Relaxed structures from a DFT study of gaseous Al(CH2tBu)Cl2; name: dichloro(neopentyl)aluminium

They can include metastable forms and fragments. An ion may have rearranged or come apart. Learned potentials proposed many of the starting structures.

The neutral form of Al(CH2tBu)Cl2 (1 Al, 5 C, 2 Cl and 11 H atoms, singlet), relaxed in ωB97X-D3(BJ):
19
pbc="F F F"
Al 1.006 2.024 -0.811
C -0.038 -1.463 1.284
C -0.085 -0.407 0.171
C -1.177 0.627 0.496
C -0.415 -1.087 -1.165
C 1.279 0.325 0.069
H 0.157 -0.997 2.264
H -0.991 -2.014 1.352
H 0.764 -2.194 1.092
H -1.307 1.357 -0.333
H -0.939 1.192 1.412
H -2.164 0.158 0.63
H -0.441 -0.363 -1.996
H -1.397 -1.585 -1.12
H 0.341 -1.85 -1.411
H 1.659 0.547 1.082
H 2.03 -0.317 -0.421
Cl 0.653 2.234 -2.864
Cl 1.067 3.815 0.27

The cation of Al(CH2tBu)Cl2 (1 Al, 5 C, 2 Cl and 11 H atoms, charge +1, doublet), relaxed in ωB97X-D3(BJ):
19
pbc="F F F"
Al 0.62 2.055 -0.569
C -0.015 -1.34 1.318
C -0.044 -0.396 0.075
C -1.086 0.719 0.357
C -0.414 -1.168 -1.194
C 1.376 0.138 0.015
H 0.19 -0.79 2.248
H -1.005 -1.817 1.396
H 0.74 -2.129 1.191
H -1.288 1.388 -0.525
H -0.875 1.306 1.267
H -2.087 0.282 0.489
H -0.414 -0.52 -2.084
H -1.418 -1.604 -1.09
H 0.297 -1.989 -1.367
H 1.83 0.547 0.934
H 2.081 -0.305 -0.698
Cl 0.537 2.138 -2.61
Cl 0.976 3.485 0.847

The anion of Al(CH2tBu)Cl2 (1 Al, 5 C, 2 Cl and 11 H atoms, charge -1, doublet), relaxed in ωB97X-D3(BJ):
19
pbc="F F F"
Al -0.577 -2.559 -0.125
C -0.387 1.841 0.317
C 0.176 0.424 0.091
C 0.745 0.341 -1.334
C 1.309 0.182 1.1
C -0.931 -0.63 0.285
H -1.19 2.06 -0.407
H 0.396 2.614 0.203
H -0.815 1.933 1.33
H -0.053 0.461 -2.084
H 1.211 -0.641 -1.515
H 1.507 1.124 -1.506
H 1.734 -0.827 0.969
H 2.121 0.923 0.979
H 0.933 0.253 2.135
H -1.299 -0.587 1.328
H -1.8 -0.371 -0.352
Cl -0.875 -2.872 -2.302
Cl -2.206 -3.669 0.888

The neutral form of Al(CH2tBu)Cl (1 Al, 5 C, 1 Cl and 11 H atoms, doublet), relaxed in ωB97X-D3(BJ):
18
pbc="F F F"
Al 0.859 -1.775 1.859
C 0.24 1.236 -1.236
C -0.157 0.179 -0.191
C -0.923 -0.955 -0.889
C -1.06 0.829 0.867
C 1.107 -0.387 0.481
H 0.889 0.799 -2.011
H -0.649 1.657 -1.734
H 0.79 2.067 -0.764
H -1.256 -1.717 -0.161
H -0.289 -1.457 -1.639
H -1.82 -0.574 -1.403
H -1.393 0.089 1.616
H -1.962 1.265 0.408
H -0.528 1.635 1.4
H 1.788 -0.831 -0.27
H 1.688 0.42 0.969
Cl 2.677 -2.482 2.7

The cation of Al(CH2tBu)Cl (1 Al, 5 C, 1 Cl and 11 H atoms, charge +1, singlet), relaxed in ωB97X-D3(BJ):
18
pbc="F F F"
Al 1.923 0.701 0.46
C 0.203 0.291 -1.394
C -0.236 -0.233 -0.012
C -1.438 -1.173 -0.148
C -0.59 0.98 0.871
C 0.995 -0.94 0.634
H 0.531 -0.521 -2.059
H -0.586 0.874 -1.891
H 1.065 1.028 -1.366
H -1.746 -1.547 0.84
H -1.179 -2.038 -0.775
H -2.296 -0.657 -0.605
H -0.856 0.682 1.896
H -1.403 1.586 0.444
H 0.244 1.741 0.982
H 0.802 -1.282 1.661
H 1.374 -1.777 0.032
Cl 3.192 2.285 0.429

The anion of Al(CH2tBu)Cl (1 Al, 5 C, 1 Cl and 11 H atoms, charge -1, singlet), relaxed in ωB97X-D3(BJ):
18
pbc="F F F"
Al 0.735 -1.886 1.991
C 0.282 1.207 -1.215
C -0.165 0.161 -0.176
C -0.951 -0.944 -0.899
C -1.09 0.846 0.843
C 1.043 -0.457 0.554
H 0.946 0.747 -1.968
H -0.58 1.656 -1.746
H 0.846 2.021 -0.728
H -1.31 -1.699 -0.18
H -0.308 -1.462 -1.632
H -1.825 -0.535 -1.439
H -1.45 0.12 1.59
H -1.968 1.304 0.351
H -0.549 1.641 1.386
H 1.735 -0.91 -0.186
H 1.635 0.345 1.043
Cl 2.976 -2.156 2.41
